Relaxed structures: SnTiF6

In SnTiF6, every F atom was replaced by H, Cl or Br. Each began in the structure of SnTiF6, and the atoms and the lattice relaxed within its symmetry.

SnTiF6 (Fm-3m), unstable to distortion according to a learned potential, relaxed in PBEsol (GPAW):
{"group": "Fm-3m", "cell": {"a": 8.494}, "sites": [["F", "24e", 0, 0, 0.2212], ["Sn", "4b", 0, 0, 0.5], ["Ti", "4a", 0, 0, 0]]}

SnTiF6 (Fm-3m), unstable to distortion according to a learned potential, relaxed in optB86b-vdW (VASP):
{"group": "Fm-3m", "cell": {"a": 8.529}, "sites": [["F", "24e", 0, 0, 0.2214], ["Sn", "4b", 0, 0, 0.5], ["Ti", "4a", 0, 0, 0]]}

SnTiF6 (Fm-3m), unstable to distortion according to a learned potential, relaxed in rSCAN (GPAW):
{"group": "Fm-3m", "cell": {"a": 8.496}, "sites": [["F", "24e", 0, 0, 0.2209], ["Sn", "4b", 0, 0, 0.5], ["Ti", "4a", 0, 0, 0]]}

SnTiF6 (Fm-3m), unstable to distortion according to a learned potential, relaxed in LDA (SIESTA):
{"group": "Fm-3m", "cell": {"a": 8.416}, "sites": [["F", "24e", 0, 0, 0.2208], ["Sn", "4b", 0, 0, 0.5], ["Ti", "4a", 0, 0, 0]]}

SnTiH6 (Fm-3m), spin-polarized, unstable to distortion according to a learned potential, relaxed in PBEsol (GPAW):
{"group": "Fm-3m", "cell": {"a": 7.477}, "sites": [["H", "24e", 0, 0, 0.2509], ["Sn", "4b", 0, 0, 0.5], ["Ti", "4a", 0, 0, 0]]}

SnTiH6 (Fm-3m), spin-polarized, unstable to distortion according to a learned potential, relaxed in optB86b-vdW (VASP):
{"group": "Fm-3m", "cell": {"a": 7.563}, "sites": [["H", "24e", 0, 0, 0.249], ["Sn", "4b", 0, 0, 0.5], ["Ti", "4a", 0, 0, 0]]}

SnTiH6 (Fm-3m), spin-polarized, unstable to distortion according to a learned potential, relaxed in rSCAN (GPAW):
{"group": "Fm-3m", "cell": {"a": 7.454}, "sites": [["H", "24e", 0, 0, 0.255], ["Sn", "4b", 0, 0, 0.5], ["Ti", "4a", 0, 0, 0]]}

SnTiH6 (Fm-3m), spin-polarized, unstable to distortion according to a learned potential, relaxed in LDA (SIESTA):
{"group": "Fm-3m", "cell": {"a": 7.481}, "sites": [["H", "24e", 0, 0, 0.2477], ["Sn", "4b", 0, 0, 0.5], ["Ti", "4a", 0, 0, 0]]}

SnTiCl6 (Fm-3m), unstable to distortion according to a learned potential, relaxed in PBEsol (GPAW):
{"group": "Fm-3m", "cell": {"a": 10.189}, "sites": [["Cl", "24e", 0, 0, 0.2293], ["Sn", "4b", 0, 0, 0.5], ["Ti", "4a", 0, 0, 0]]}

SnTiCl6 (Fm-3m), unstable to distortion according to a learned potential, relaxed in optB86b-vdW (VASP):
{"group": "Fm-3m", "cell": {"a": 10.246}, "sites": [["Cl", "24e", 0, 0, 0.2291], ["Sn", "4b", 0, 0, 0.5], ["Ti", "4a", 0, 0, 0]]}

SnTiCl6 (Fm-3m), unstable to distortion according to a learned potential, relaxed in rSCAN (GPAW):
{"group": "Fm-3m", "cell": {"a": 10.26}, "sites": [["Cl", "24e", 0, 0, 0.2289], ["Sn", "4b", 0, 0, 0.5], ["Ti", "4a", 0, 0, 0]]}

SnTiCl6 (Fm-3m), unstable to distortion according to a learned potential, relaxed in LDA (SIESTA):
{"group": "Fm-3m", "cell": {"a": 10.109}, "sites": [["Cl", "24e", 0, 0, 0.2287], ["Sn", "4b", 0, 0, 0.5], ["Ti", "4a", 0, 0, 0]]}

SnTiBr6 (Fm-3m), unstable to distortion according to a learned potential, relaxed in PBEsol (GPAW):
{"group": "Fm-3m", "cell": {"a": 10.768}, "sites": [["Br", "24e", 0, 0, 0.232], ["Sn", "4b", 0, 0, 0.5], ["Ti", "4a", 0, 0, 0]]}

SnTiBr6 (Fm-3m), unstable to distortion according to a learned potential, relaxed in optB86b-vdW (VASP):
{"group": "Fm-3m", "cell": {"a": 10.831}, "sites": [["Br", "24e", 0, 0, 0.232], ["Sn", "4b", 0, 0, 0.5], ["Ti", "4a", 0, 0, 0]]}

SnTiBr6 (Fm-3m), unstable to distortion according to a learned potential, relaxed in rSCAN (GPAW):
{"group": "Fm-3m", "cell": {"a": 10.858}, "sites": [["Br", "24e", 0, 0, 0.2316], ["Sn", "4b", 0, 0, 0.5], ["Ti", "4a", 0, 0, 0]]}

SnTiBr6 (Fm-3m), unstable to distortion according to a learned potential, relaxed in LDA (SIESTA):
{"group": "Fm-3m", "cell": {"a": 10.667}, "sites": [["Br", "24e", 0, 0, 0.2318], ["Sn", "4b", 0, 0, 0.5], ["Ti", "4a", 0, 0, 0]]}
